Relaxed structures from a DFT study of an O vacancy holding one H in amorphous In-Zn oxide (In:Zn = 1:1)

They can include metastable forms and reference structures, such as a clean host or a free molecule. Learned potentials proposed many of the starting structures, and made any amorphous part.

A periodic cell (HIn36O89Zn36, charge +1), relaxed in r2SCAN:
162
Lattice="12.8149 0 0 0 12.8149 0 0 0 12.8149" pbc="T T T"
O 8.003 9.426 0.012
O 11.118 11.987 0.334
O 1.117 11.582 0.466
O 3.023 9.287 0.577
In 5.201 12.7 0.598
In 9.683 10.429 0.669
O 6.435 1.656 0.759
Zn 4.889 8.982 0.889
Zn 11.742 2.03 1.34
In 4.734 5.541 1.277
O 0.694 6.364 1.317
O 5.577 10.782 1.292
O 3.926 3.507 1.426
H 8.732 3.736 1.432
O 11.409 3.949 1.478
Zn 7.764 5.07 1.471
In 8.315 0.887 1.617
O 8.339 6.895 1.583
In 10.455 7.168 1.592
Zn 12.585 12.379 1.595
O 5.583 7.488 1.849
Zn 2.148 10.474 1.808
O 10.767 9.132 1.919
O 8.623 11.714 1.994
In 2.32 2.086 2.09
O 4.117 0.902 2.326
O 0.376 1.261 2.334
O 10.135 1.522 2.478
In 5.521 2.552 2.546
O 6.233 4.584 2.554
Zn 6.952 10.95 2.627
Zn 1.671 7.287 2.723
In 12.709 4.981 2.853
O 3.412 6.227 2.94
Zn 7.298 7.855 2.907
In 9.864 3.602 3.044
O 1.149 9.101 3.029
O 10.779 5.957 3.194
O 12.043 11.521 3.181
O 1.532 3.607 3.291
Zn 12.043 9.565 3.347
O 7.253 1.608 3.351
O 2.531 11.515 3.45
Zn 4.658 7.519 3.645
Zn 10.522 12.741 3.68
O 7.553 9.526 3.808
Zn 4.045 12.659 4.03
O 11.601 3.521 4.166
O 5.938 11.863 4.235
Zn 0.181 2.185 4.309
O 0.929 6.137 4.32
O 8.554 4.512 4.435
In 2.811 4.821 4.412
Zn 2.398 9.742 4.445
O 6.399 7.032 4.515
O 4.652 3.66 4.579
In 6.408 4.927 4.562
O 4.142 9.044 4.578
In 0.7 12.166 4.565
O 1.757 1.145 4.779
Zn 9.801 6.185 4.791
O 11.816 0.623 5.042
In 7.316 0.481 5.143
O 11.216 9.718 5.109
O 9.181 12.242 5.059
In 9.183 9.923 5.234
In 5.776 10.055 5.324
O 4.365 0.847 5.803
O 9.228 7.726 5.768
O 1.249 10.542 5.825
Zn 11.328 3.623 6.083
O 7.121 2.346 6.202
Zn 5.079 2.648 6.204
O 2.839 5.668 6.341
In 0.667 5.975 6.437
Zn 2.498 1.106 6.501
O 0.331 3.892 6.503
O 10.276 5.234 6.486
In 7.227 7.444 6.511
O 7.484 9.74 6.524
In 8.536 3.903 6.56
O 6.804 5.255 6.569
Zn 12.462 9.547 6.556
In 10.618 0.271 6.726
O 10.123 2.351 7.014
O 4.625 10.642 7.041
O 12.378 7.618 7.179
Zn 4.977 12.499 7.25
O 6.973 12.705 7.212
Zn 2.647 10.545 7.269
Zn 3.651 7.226 7.369
O 5.46 7.895 7.522
In 10.349 7.038 7.64
O 9.824 11.36 7.638
O 12.388 0.642 7.834
Zn 0.28 2.431 7.803
O 2.47 8.692 7.836
O 2.285 2.626 7.863
Zn 7.9 11.172 7.897
O 2.458 12.473 7.936
O 5.251 3.15 8.09
Zn 5.652 5.178 8.095
Zn 2.626 4.559 8.172
O 8.257 6.834 8.263
In 6.965 1.775 8.404
O 12.664 10.188 8.414
Zn 5.355 9.526 8.522
O 8.317 3.688 8.631
O 1.085 5.823 8.596
O 3.946 5.839 8.821
O 5.028 0.536 9.014
In 0.642 12.133 9.048
In 0.981 8.051 9.082
O 10.137 8.652 9.065
In 3.218 1.479 9.314
In 10.026 2.607 9.258
In 10.771 10.58 9.298
O 8.802 0.911 9.36
O 12.066 3.104 9.435
Zn 8.187 8.381 9.422
O 7.242 10.02 9.399
Zn 12.405 5.11 9.538
O 10.647 5.9 9.513
In 8.374 5.418 9.909
O 6.205 5.321 10.035
Zn 5.289 3.576 10.123
O 4.678 10.196 10.253
O 1.465 0.869 10.381
Zn 4.912 12.142 10.432
O 11.605 12.17 10.419
O 3.468 3.158 10.548
O 6.597 2.205 10.575
O 1.336 10.703 10.613
In 4.527 6.593 10.747
O 2.666 7.725 10.796
Zn 7.769 0.495 10.93
O 0.007 7.641 10.867
In 10.7 7.623 10.932
O 8.518 7.227 11.009
In 0.586 2.601 11.151
O 9.309 3.874 11.184
In 2.976 9.747 11.383
O 0.277 4.682 11.465
In 6.584 10.004 11.45
O 10.761 9.684 11.604
O 6.516 12.094 11.64
Zn 10.635 0.517 11.765
O 5.678 8.058 11.893
In 12.495 10.8 11.888
O 3.761 12.319 11.989
In 1.357 6.493 12.134
Zn 2.01 0.173 12.205
O 11.639 2.156 12.192
In 7.538 3.072 12.19
In 11.063 4.349 12.267
O 8.883 1.227 12.396
Zn 3.316 3.51 12.397
O 3.452 5.583 12.36
O 10.765 6.359 12.595
Zn 7.496 7.47 12.644
O 1.9 2.1 12.81
O 6.583 4.884 12.75

A periodic cell (HIn36O89Zn36, charge +1), relaxed in HSE06:
162
Lattice="12.8149 0 0 0 12.8149 0 0 0 12.8149" pbc="T T T"
O 1.861 2.148 0.001
O 11.12 11.977 0.352
O 3.043 9.359 0.503
O 1.115 11.613 0.465
In 5.219 12.74 0.57
In 9.682 10.423 0.67
O 6.458 1.663 0.765
Zn 4.888 9.003 0.858
In 4.721 5.532 1.297
O 0.733 6.32 1.31
O 5.557 10.828 1.268
Zn 11.743 2.05 1.362
O 3.935 3.505 1.43
H 8.745 3.739 1.452
O 11.401 3.965 1.487
Zn 7.743 5.081 1.466
In 8.32 0.892 1.624
O 8.329 6.904 1.568
In 10.432 7.169 1.595
Zn 12.593 12.381 1.618
O 5.554 7.497 1.833
Zn 2.146 10.48 1.784
O 10.737 9.124 1.932
O 8.595 11.718 1.952
In 2.321 2.109 2.073
O 4.11 0.93 2.329
O 0.385 1.274 2.335
O 10.127 1.525 2.494
In 5.53 2.552 2.533
O 6.225 4.583 2.563
Zn 6.93 10.969 2.621
Zn 1.662 7.265 2.728
In 12.712 4.972 2.857
Zn 7.273 7.857 2.89
In 9.869 3.599 3.049
O 3.42 6.222 2.963
O 1.156 9.091 3.002
O 10.794 5.979 3.192
O 12.057 11.525 3.204
O 1.547 3.604 3.305
Zn 12.039 9.568 3.34
O 7.231 1.584 3.351
O 2.522 11.518 3.442
Zn 4.667 7.521 3.651
Zn 10.531 12.75 3.71
O 7.552 9.531 3.78
Zn 4.035 12.679 4.023
O 11.607 3.516 4.156
O 5.933 11.863 4.248
Zn 0.196 2.175 4.316
O 0.922 6.116 4.324
O 8.565 4.497 4.434
In 2.823 4.817 4.418
Zn 2.402 9.749 4.416
O 6.408 7.022 4.507
O 4.667 3.687 4.599
In 6.422 4.928 4.56
O 4.154 9.057 4.565
In 0.705 12.156 4.587
O 1.741 1.116 4.83
Zn 9.811 6.174 4.795
In 7.32 0.471 5.144
O 11.817 0.608 5.07
O 11.194 9.698 5.105
O 9.173 12.228 5.063
In 9.167 9.901 5.19
In 5.763 10.069 5.33
O 4.356 0.853 5.809
O 9.223 7.718 5.769
O 1.253 10.518 5.816
Zn 11.316 3.613 6.073
O 7.147 2.331 6.202
Zn 5.101 2.639 6.198
O 2.822 5.656 6.343
In 0.663 5.928 6.431
Zn 2.504 1.095 6.545
O 0.314 3.863 6.513
O 10.274 5.231 6.489
In 7.229 7.445 6.505
Zn 12.457 9.536 6.547
O 7.483 9.738 6.489
In 8.536 3.901 6.56
O 6.829 5.263 6.554
In 10.622 0.272 6.744
O 10.117 2.344 7.012
O 4.615 10.642 7.043
O 12.384 7.585 7.174
O 6.962 12.702 7.208
Zn 2.629 10.529 7.288
Zn 4.965 12.503 7.254
Zn 3.651 7.212 7.392
O 5.463 7.893 7.502
In 10.34 7.034 7.64
O 9.825 11.389 7.674
Zn 0.282 2.421 7.837
O 12.375 0.634 7.858
O 2.289 2.601 7.908
O 2.474 8.679 7.899
Zn 7.903 11.163 7.871
O 2.44 12.447 7.968
O 5.304 3.168 8.075
Zn 5.688 5.183 8.098
Zn 2.644 4.541 8.189
O 8.26 6.846 8.259
In 6.968 1.767 8.394
O 12.669 10.194 8.405
Zn 5.352 9.526 8.513
O 8.337 3.711 8.627
O 1.073 5.783 8.583
O 3.969 5.825 8.827
O 5.005 0.561 9
In 0.944 7.968 9.032
O 10.159 8.656 9.073
In 0.632 12.134 9.06
In 10.014 2.611 9.241
In 10.795 10.575 9.287
O 8.793 0.937 9.351
In 3.2 1.464 9.387
Zn 8.211 8.383 9.428
O 7.22 9.999 9.379
O 12.035 3.093 9.453
Zn 12.386 5.091 9.543
O 10.647 5.918 9.506
In 8.388 5.427 9.905
O 6.225 5.32 10.043
Zn 5.305 3.559 10.096
O 4.647 10.21 10.268
O 1.419 0.888 10.39
Zn 4.923 12.148 10.421
O 11.591 12.149 10.433
O 3.484 3.177 10.54
O 6.619 2.208 10.567
O 1.344 10.741 10.647
In 4.547 6.544 10.765
O 0.024 7.604 10.838
O 2.668 7.636 10.799
Zn 7.768 0.509 10.933
In 10.722 7.623 10.937
O 8.547 7.222 11.007
In 0.541 2.597 11.175
O 9.305 3.897 11.198
In 2.931 9.637 11.292
In 6.579 10.007 11.423
O 0.247 4.671 11.467
O 10.804 9.661 11.637
O 6.527 12.076 11.614
Zn 10.632 0.513 11.796
O 5.684 8.064 11.863
In 12.495 10.821 11.898
O 3.829 12.709 11.911
In 1.351 6.449 12.127
Zn 2.003 0.185 12.208
O 11.614 2.164 12.215
In 7.542 3.071 12.18
In 11.042 4.36 12.287
O 8.876 1.232 12.404
Zn 3.317 3.499 12.392
O 3.469 5.572 12.376
O 10.792 6.373 12.607
Zn 7.508 7.5 12.623
O 6.573 4.844 12.759
O 8.01 9.449 12.782

A periodic cell (HIn36O89Zn36, charge -1), relaxed in r2SCAN:
162
Lattice="12.8149 0 0 0 12.8149 0 0 0 12.8149" pbc="T T T"
O 2.052 2.061 0.021
O 11.119 11.987 0.297
O 1.117 11.579 0.458
O 3.025 9.255 0.579
In 9.699 10.439 0.643
In 5.205 12.608 0.624
O 6.449 1.536 0.781
Zn 4.892 8.911 0.87
Zn 11.772 2.062 1.338
In 4.661 5.478 1.278
O 0.567 6.443 1.331
O 5.601 10.696 1.3
O 11.47 3.984 1.43
Zn 8.05 4.927 1.491
In 10.579 7.143 1.539
In 8.338 0.859 1.623
O 8.415 6.871 1.557
Zn 12.557 12.367 1.578
O 3.773 3.522 1.742
O 5.604 7.414 1.813
O 10.832 9.139 1.819
Zn 2.139 10.457 1.796
O 8.598 11.673 1.975
In 2.296 2.035 2.179
O 4.139 0.837 2.306
O 0.367 1.225 2.331
O 10.197 1.407 2.431
O 6.313 4.576 2.379
In 5.519 2.532 2.501
Zn 1.63 7.275 2.733
Zn 6.955 10.899 2.658
In 9.694 3.521 2.876
In 12.644 4.988 2.905
O 3.386 6.239 2.933
Zn 7.337 7.783 2.875
O 1.143 9.104 3.019
O 12.048 11.501 3.178
O 10.971 6.249 3.298
Zn 12.026 9.539 3.33
O 7.237 1.582 3.373
O 1.425 3.588 3.355
O 2.543 11.509 3.433
Zn 4.671 7.508 3.6
Zn 10.534 12.721 3.692
O 7.58 9.456 3.791
Zn 4.095 12.61 4.013
O 11.425 3.508 4.086
Zn 0.118 2.232 4.337
O 0.967 6.129 4.332
O 5.954 11.792 4.266
In 2.812 4.788 4.372
Zn 2.397 9.734 4.426
O 8.525 4.545 4.525
In 6.433 4.907 4.468
O 6.402 6.998 4.47
O 4.146 9.047 4.505
In 0.714 12.181 4.528
O 4.696 3.672 4.553
O 1.755 1.171 4.717
Zn 9.807 6.127 4.764
O 11.829 0.628 5.045
O 11.213 9.695 5.101
O 9.184 12.237 5.066
In 7.3 0.461 5.166
In 9.181 9.879 5.217
In 5.766 9.973 5.378
O 4.378 0.855 5.768
O 9.214 7.693 5.755
O 1.236 10.539 5.783
Zn 11.246 3.607 6.01
O 7.098 2.327 6.24
Zn 5.087 2.67 6.197
O 2.86 5.618 6.333
Zn 2.493 1.105 6.447
O 0.268 3.856 6.396
In 0.681 5.934 6.429
O 10.275 5.229 6.504
In 7.225 7.363 6.485
Zn 12.476 9.533 6.546
O 7.517 9.743 6.519
In 8.49 3.92 6.574
O 6.691 5.222 6.564
In 10.62 0.276 6.73
O 10.103 2.342 7.023
O 4.598 10.663 7.028
O 12.406 7.604 7.168
Zn 2.619 10.542 7.24
Zn 4.949 12.514 7.24
O 6.95 12.695 7.232
Zn 3.683 7.202 7.299
O 5.431 8.027 7.296
In 10.361 7.045 7.601
O 9.836 11.374 7.654
O 12.398 0.654 7.814
Zn 0.266 2.459 7.772
O 2.268 2.654 7.769
O 2.472 8.667 7.761
Zn 7.914 11.174 7.886
O 2.455 12.47 7.851
O 5.146 3.081 8.136
Zn 2.677 4.571 8.219
Zn 5.661 5.047 8.178
O 8.252 6.805 8.247
In 6.935 1.78 8.444
O 12.697 10.213 8.39
Zn 5.343 9.531 8.489
O 8.276 3.678 8.621
O 1.1 5.795 8.579
O 3.994 5.9 8.816
O 5.005 0.503 9.029
O 10.14 8.662 9.015
In 0.683 12.183 9.036
In 1.043 8.024 9.075
In 3.309 1.639 9.234
In 10.036 2.598 9.257
In 10.812 10.586 9.289
O 8.8 0.899 9.357
O 12.114 3.097 9.422
Zn 8.196 8.367 9.381
O 7.232 9.993 9.366
Zn 12.407 5.085 9.521
O 10.671 5.924 9.474
In 8.422 5.393 9.905
O 6.243 5.357 10.077
O 4.687 10.167 10.227
O 1.581 0.894 10.346
Zn 4.881 12.127 10.444
O 11.645 12.201 10.399
O 3.271 3.305 10.497
Zn 5.261 3.651 10.46
O 6.601 2.19 10.574
O 1.359 10.742 10.597
O 2.671 7.787 10.75
In 4.485 6.592 10.791
In 10.719 7.631 10.886
O 0.023 7.669 10.852
Zn 7.781 0.505 10.952
O 8.538 7.229 10.979
In 0.771 2.665 11.15
O 9.416 3.786 11.059
O 0.291 4.709 11.444
In 2.986 9.794 11.401
In 6.582 9.986 11.413
O 10.777 9.706 11.526
O 6.51 12.076 11.624
Zn 10.684 0.571 11.754
O 5.724 8.028 11.901
In 12.509 10.821 11.859
O 3.752 12.139 12.03
Zn 2.053 0.165 12.182
O 11.786 2.141 12.176
In 11.093 4.308 12.222
In 1.318 6.519 12.165
In 7.449 3.073 12.255
O 8.908 1.24 12.397
O 3.312 5.691 12.422
Zn 3.502 3.455 12.495
O 5.442 4.034 12.468
O 10.757 6.337 12.523
H 7.786 4.905 12.653
Zn 7.603 7.515 12.659
O 8.041 9.448 12.758

A periodic cell (HIn36O89Zn36, charge -1), relaxed in HSE06:
162
Lattice="12.8149 0 0 0 12.8149 0 0 0 12.8149" pbc="T T T"
O 2.029 2.09 0.006
O 11.103 11.977 0.307
O 3.039 9.305 0.532
O 1.098 11.6 0.455
In 5.208 12.616 0.628
In 9.694 10.437 0.65
O 6.438 1.537 0.796
Zn 4.894 8.935 0.852
In 4.649 5.471 1.288
O 0.635 6.386 1.332
O 5.605 10.72 1.306
Zn 11.754 2.073 1.351
O 11.479 3.993 1.426
Zn 8.04 4.91 1.531
O 8.375 6.864 1.521
In 10.51 7.143 1.547
In 8.328 0.868 1.643
Zn 12.549 12.365 1.594
O 3.776 3.52 1.729
O 5.567 7.419 1.802
O 10.785 9.126 1.839
Zn 2.126 10.463 1.773
O 8.575 11.683 1.945
In 2.288 2.056 2.146
O 4.12 0.854 2.308
O 0.369 1.237 2.317
O 10.184 1.4 2.449
O 6.295 4.567 2.388
In 5.504 2.53 2.51
Zn 1.633 7.256 2.742
Zn 6.951 10.909 2.68
In 9.71 3.52 2.883
In 12.65 4.983 2.897
Zn 7.304 7.78 2.852
O 3.398 6.224 2.957
O 1.144 9.091 2.997
O 12.053 11.497 3.192
O 10.966 6.243 3.279
Zn 12.019 9.533 3.327
O 7.193 1.544 3.378
O 1.44 3.58 3.36
O 2.535 11.504 3.426
Zn 4.678 7.502 3.612
Zn 10.531 12.719 3.719
O 7.608 9.444 3.759
Zn 4.083 12.619 4.011
O 11.441 3.503 4.078
Zn 0.121 2.204 4.314
O 0.958 6.109 4.333
O 5.945 11.778 4.294
In 2.814 4.78 4.375
Zn 2.401 9.734 4.398
O 8.524 4.536 4.537
In 6.443 4.902 4.471
O 6.413 6.982 4.461
O 4.153 9.043 4.514
In 0.711 12.159 4.544
O 4.705 3.685 4.561
O 1.731 1.135 4.743
Zn 9.815 6.118 4.766
O 11.824 0.604 5.065
O 11.198 9.677 5.104
O 9.169 12.229 5.077
In 7.298 0.447 5.179
In 9.172 9.854 5.18
In 5.744 9.976 5.407
O 4.366 0.859 5.776
O 9.214 7.686 5.759
O 1.242 10.517 5.771
Zn 11.243 3.613 6.002
O 7.118 2.316 6.241
Zn 5.106 2.66 6.195
O 2.854 5.617 6.324
O 0.255 3.863 6.417
In 0.687 5.917 6.425
Zn 2.488 1.095 6.464
O 10.272 5.231 6.506
In 7.236 7.358 6.478
O 7.521 9.753 6.485
In 8.491 3.92 6.574
O 6.707 5.233 6.555
Zn 12.482 9.517 6.55
In 10.627 0.288 6.752
O 10.105 2.349 7.027
O 4.582 10.67 7.042
O 12.418 7.577 7.171
O 6.933 12.703 7.244
Zn 3.702 7.203 7.288
O 5.446 8.045 7.26
Zn 2.596 10.533 7.256
Zn 4.933 12.523 7.255
In 10.367 7.044 7.602
O 9.832 11.422 7.7
O 12.395 0.67 7.826
Zn 0.27 2.472 7.792
O 2.279 2.647 7.777
O 2.469 8.649 7.777
Zn 7.918 11.174 7.863
O 2.434 12.459 7.866
O 5.184 3.101 8.127
Zn 2.711 4.566 8.219
Zn 5.695 5.055 8.182
O 8.262 6.815 8.243
In 6.939 1.79 8.441
O 12.687 10.273 8.363
Zn 5.352 9.539 8.485
O 8.277 3.699 8.613
O 1.112 5.757 8.575
O 4.021 5.913 8.814
O 4.972 0.528 9.036
O 10.167 8.668 9.017
In 0.667 12.196 9.036
In 1.099 7.912 9.078
In 3.279 1.637 9.259
In 10.026 2.623 9.252
In 10.832 10.586 9.282
O 8.791 0.94 9.363
O 12.1 3.092 9.435
Zn 8.232 8.369 9.39
O 7.225 9.975 9.351
Zn 12.405 5.074 9.531
O 10.688 5.946 9.462
In 8.438 5.401 9.899
O 6.26 5.375 10.087
O 4.678 10.182 10.232
O 1.552 0.914 10.347
Zn 5.275 3.658 10.44
O 11.626 12.199 10.409
O 3.306 3.312 10.479
Zn 4.882 12.143 10.451
O 6.604 2.196 10.571
O 1.357 10.774 10.614
O 2.692 7.766 10.739
In 4.503 6.585 10.795
O 0.057 7.603 10.832
In 10.754 7.63 10.883
Zn 7.778 0.525 10.957
O 9.457 3.816 11.029
O 8.577 7.217 10.976
In 0.708 2.643 11.168
In 2.968 9.768 11.354
In 6.582 10.004 11.387
O 0.278 4.686 11.453
O 10.827 9.685 11.535
O 6.516 12.075 11.613
Zn 10.659 0.569 11.779
O 5.732 8.049 11.877
In 12.504 10.851 11.858
O 3.77 12.232 12.034
Zn 2.047 0.176 12.179
O 11.752 2.138 12.192
In 11.079 4.327 12.236
In 1.321 6.475 12.171
In 7.399 3.051 12.271
O 8.88 1.265 12.42
O 3.323 5.703 12.417
Zn 3.498 3.471 12.471
O 5.439 4.054 12.466
O 10.799 6.362 12.541
Zn 7.605 7.543 12.621
H 7.852 4.8 12.659
O 8.061 9.472 12.7

A periodic cell (HIn36O89Zn36, charge +1), relaxed in r2SCAN:
162
Lattice="12.8149 0 0 0 12.8149 0 0 0 12.8149" pbc="T T T"
O 11.161 11.961 0.325
In 5.167 12.8 0.422
O 3.014 9.368 0.512
O 1.123 11.614 0.463
O 6.421 1.697 0.642
In 9.652 10.503 0.637
O 8.751 3.651 0.912
Zn 4.865 9.065 0.88
O 5.514 10.891 1.182
Zn 11.796 2.081 1.423
O 3.858 3.531 1.405
O 0.794 6.325 1.381
In 8.329 0.979 1.499
In 4.41 5.643 1.458
O 8.344 7.057 1.502
In 10.514 7.236 1.557
Zn 12.59 12.386 1.622
O 11.363 3.99 1.659
Zn 7.983 5.192 1.708
O 10.811 9.22 1.804
Zn 2.13 10.496 1.805
O 5.463 7.549 1.855
O 8.552 11.787 1.918
In 2.299 2.122 2.081
O 6.161 4.678 2.197
O 4.101 0.934 2.257
O 0.401 1.257 2.392
O 10.179 1.403 2.415
In 5.521 2.583 2.412
Zn 6.886 11.046 2.554
Zn 7.242 7.952 2.831
Zn 1.587 7.297 2.87
In 12.707 5.023 2.96
O 1.136 9.129 3.036
O 3.365 6.29 3.146
In 9.8 3.337 3.199
O 12.04 11.515 3.201
O 7.263 1.704 3.264
O 11.172 6.486 3.306
Zn 12.006 9.551 3.335
O 1.567 3.611 3.365
O 2.464 11.577 3.439
O 8.53 5.02 3.678
Zn 4.626 7.638 3.696
O 7.514 9.611 3.75
Zn 10.497 12.702 3.676
Zn 3.99 12.716 3.983
O 11.643 3.59 4.209
O 5.905 11.941 4.164
In 6.454 5.008 4.294
Zn 0.199 2.226 4.393
O 6.374 7.094 4.441
Zn 2.361 9.819 4.449
O 4.744 3.717 4.471
In 2.825 4.787 4.547
O 1.022 6.099 4.486
O 4.138 9.215 4.505
Zn 9.835 6.261 4.627
In 0.644 12.187 4.624
O 1.697 1.137 4.924
H 9.173 2.802 4.882
O 11.745 0.651 5.037
O 9.149 12.211 5.039
In 7.323 0.503 5.051
O 11.205 9.707 5.112
In 9.168 9.934 5.218
In 5.786 10.153 5.288
O 9.219 7.737 5.747
O 4.298 0.867 5.77
O 1.223 10.531 5.869
Zn 5.059 2.638 6.109
Zn 11.307 3.632 6.113
O 7.037 2.287 6.176
O 6.881 5.208 6.329
O 10.124 5.204 6.315
In 7.217 7.441 6.427
In 8.528 3.769 6.468
O 2.952 5.524 6.534
O 7.458 9.722 6.489
Zn 2.473 1.066 6.634
O 0.298 3.845 6.6
In 0.754 5.878 6.585
Zn 12.434 9.495 6.561
In 10.615 0.262 6.755
O 4.604 10.635 7.025
O 10.189 2.335 7.127
O 6.93 12.653 7.121
O 12.39 7.529 7.22
Zn 4.93 12.508 7.193
Zn 2.631 10.492 7.308
O 5.444 7.858 7.445
Zn 3.656 7.154 7.515
In 10.296 6.969 7.562
O 9.825 11.325 7.632
O 12.443 0.556 7.776
Zn 5.628 5.094 7.753
Zn 0.286 2.373 7.885
O 2.487 8.634 7.935
Zn 7.893 11.175 7.852
O 2.29 2.544 7.999
O 5.253 3.205 8.034
O 2.471 12.387 8.038
O 8.133 6.765 8.233
In 6.911 1.728 8.347
O 12.651 10.09 8.442
O 8.207 3.686 8.543
Zn 2.734 4.454 8.478
Zn 5.352 9.497 8.455
O 1.159 5.748 8.735
O 5 0.583 8.928
O 4.267 5.749 8.953
O 10.091 8.596 8.982
In 0.88 8.019 9.062
In 0.619 12.086 9.07
O 8.756 0.873 9.231
In 9.971 2.602 9.249
Zn 8.157 8.356 9.344
O 7.191 9.99 9.337
In 10.745 10.518 9.308
O 10.637 5.892 9.413
In 3.175 1.402 9.526
O 12.043 3.054 9.463
Zn 12.369 5.053 9.605
In 8.326 5.377 9.866
Zn 5.322 3.575 10.07
O 4.611 10.16 10.224
Zn 4.877 12.083 10.277
O 1.322 0.874 10.425
O 11.6 12.131 10.401
O 6.589 2.143 10.524
O 3.435 3.286 10.469
O 1.338 10.685 10.641
Zn 7.749 0.395 10.79
O 2.675 7.55 10.805
O 6.371 5.019 10.933
In 4.616 6.504 10.899
O 8.504 7.209 10.942
In 10.68 7.577 10.876
O 12.805 7.668 10.905
O 9.364 3.824 10.981
In 0.452 2.619 11.216
In 2.909 9.552 11.28
In 6.535 10.007 11.384
O 0.138 4.686 11.541
O 10.733 9.672 11.509
O 6.44 12.073 11.516
O 3.793 0.116 11.688
Zn 10.668 0.479 11.751
O 5.71 8.058 11.9
In 12.485 10.762 11.897
In 7.665 2.987 12.058
Zn 1.962 0.177 12.207
O 8.871 1.053 12.244
In 1.278 6.423 12.151
O 11.547 2.162 12.3
Zn 3.269 3.5 12.354
O 3.433 5.563 12.431
In 10.787 4.265 12.487
O 10.698 6.336 12.58
Zn 7.589 7.596 12.59
O 7.993 9.524 12.742
O 1.834 2.156 12.809

A periodic cell (HIn36O89Zn36, charge +1), relaxed in HSE06:
162
Lattice="12.8149 0 0 0 12.8149 0 0 0 12.8149" pbc="T T T"
O 11.156 11.938 0.329
O 3.028 9.402 0.481
O 1.108 11.625 0.457
In 5.186 12.758 0.467
In 9.651 10.501 0.643
O 6.442 1.633 0.685
Zn 4.869 9.06 0.854
O 8.715 3.605 0.996
O 5.531 10.876 1.229
O 0.814 6.297 1.347
Zn 11.762 2.092 1.419
O 3.864 3.52 1.415
In 4.395 5.631 1.467
O 8.319 7.038 1.474
In 10.471 7.232 1.549
In 8.32 0.934 1.567
O 11.353 4.001 1.621
Zn 12.586 12.383 1.63
Zn 7.942 5.178 1.721
O 10.775 9.204 1.807
Zn 2.125 10.499 1.785
O 5.435 7.539 1.855
O 8.558 11.754 1.943
In 2.297 2.127 2.075
O 6.129 4.665 2.223
O 4.091 0.948 2.285
O 0.392 1.271 2.363
O 10.168 1.397 2.442
In 5.526 2.568 2.408
Zn 6.889 11.028 2.602
Zn 1.564 7.284 2.842
Zn 7.212 7.915 2.824
In 12.691 5.011 2.932
O 1.129 9.122 3.015
O 3.352 6.287 3.141
In 9.776 3.346 3.174
O 12.05 11.521 3.214
O 7.23 1.668 3.302
O 1.564 3.61 3.35
O 11.136 6.449 3.269
Zn 11.994 9.558 3.321
O 2.472 11.566 3.437
O 8.503 5.011 3.681
Zn 4.619 7.629 3.7
O 7.513 9.568 3.749
Zn 10.5 12.698 3.719
Zn 3.993 12.722 4
O 11.629 3.568 4.163
O 5.909 11.921 4.216
Zn 0.186 2.198 4.347
In 6.439 4.996 4.315
O 0.986 6.085 4.447
O 6.361 7.068 4.447
Zn 2.358 9.81 4.423
O 4.731 3.737 4.508
In 2.808 4.79 4.524
Zn 9.821 6.247 4.623
O 4.127 9.183 4.555
In 0.657 12.175 4.622
O 1.689 1.123 4.908
H 9.18 2.831 4.888
In 7.322 0.489 5.095
O 11.756 0.624 5.069
O 11.169 9.699 5.095
O 9.134 12.193 5.06
In 9.141 9.905 5.172
In 5.762 10.138 5.32
O 9.203 7.724 5.744
O 4.298 0.878 5.797
O 1.219 10.525 5.85
Zn 5.084 2.642 6.127
Zn 11.278 3.616 6.065
O 7.06 2.279 6.206
O 6.879 5.2 6.343
O 10.117 5.201 6.311
In 7.214 7.429 6.424
In 8.524 3.776 6.484
O 2.899 5.559 6.482
In 0.717 5.881 6.539
Zn 12.418 9.503 6.538
O 7.463 9.729 6.469
Zn 2.465 1.074 6.619
O 0.25 3.865 6.597
In 10.64 0.27 6.79
O 4.598 10.656 7.035
O 10.189 2.329 7.137
O 12.369 7.528 7.185
Zn 4.933 12.526 7.23
O 6.93 12.67 7.168
Zn 2.621 10.499 7.302
O 5.446 7.876 7.413
Zn 3.65 7.176 7.483
In 10.283 6.96 7.557
O 9.84 11.382 7.704
O 12.459 0.573 7.801
Zn 5.659 5.1 7.814
Zn 7.913 11.169 7.834
Zn 0.273 2.401 7.885
O 2.478 8.645 7.946
O 2.287 2.585 7.97
O 2.464 12.403 8.028
O 5.295 3.204 8.065
O 8.138 6.769 8.227
In 6.927 1.741 8.379
Zn 2.72 4.507 8.393
Zn 5.355 9.505 8.449
O 12.664 10.103 8.423
O 8.238 3.711 8.559
O 1.137 5.769 8.685
O 4.223 5.782 8.908
O 4.993 0.602 8.974
In 0.853 8.013 9.008
O 10.119 8.598 8.967
In 0.635 12.101 9.077
In 9.976 2.637 9.249
O 8.756 0.929 9.282
Zn 8.191 8.358 9.339
O 7.194 9.974 9.32
In 10.783 10.51 9.314
O 10.639 5.894 9.404
In 3.177 1.458 9.477
O 12.038 3.062 9.48
Zn 12.379 5.064 9.586
In 8.326 5.393 9.877
Zn 5.351 3.582 10.113
O 4.604 10.17 10.217
Zn 4.842 12.101 10.325
O 1.364 0.897 10.413
O 11.626 12.132 10.407
O 3.478 3.263 10.493
O 6.639 2.188 10.583
O 1.341 10.694 10.64
Zn 7.746 0.382 10.815
O 6.327 5.149 10.785
O 0.009 7.617 10.847
O 2.693 7.55 10.839
In 4.606 6.518 10.873
O 8.542 7.212 10.936
In 10.704 7.58 10.859
O 9.383 3.85 11.024
In 0.457 2.606 11.212
In 2.908 9.557 11.259
In 6.54 10.008 11.345
O 0.16 4.677 11.527
O 10.79 9.663 11.482
O 6.438 12.055 11.52
O 3.803 0.057 11.782
Zn 10.687 0.47 11.765
O 5.714 8.086 11.886
In 12.497 10.781 11.893
In 7.79 2.884 12.112
In 1.297 6.425 12.132
Zn 1.972 0.194 12.21
O 8.882 0.99 12.296
O 11.554 2.165 12.286
Zn 3.272 3.497 12.363
In 10.882 4.311 12.442
O 3.464 5.559 12.43
O 10.732 6.364 12.575
Zn 7.596 7.625 12.56
O 8.03 9.548 12.669
O 1.825 2.168 12.811
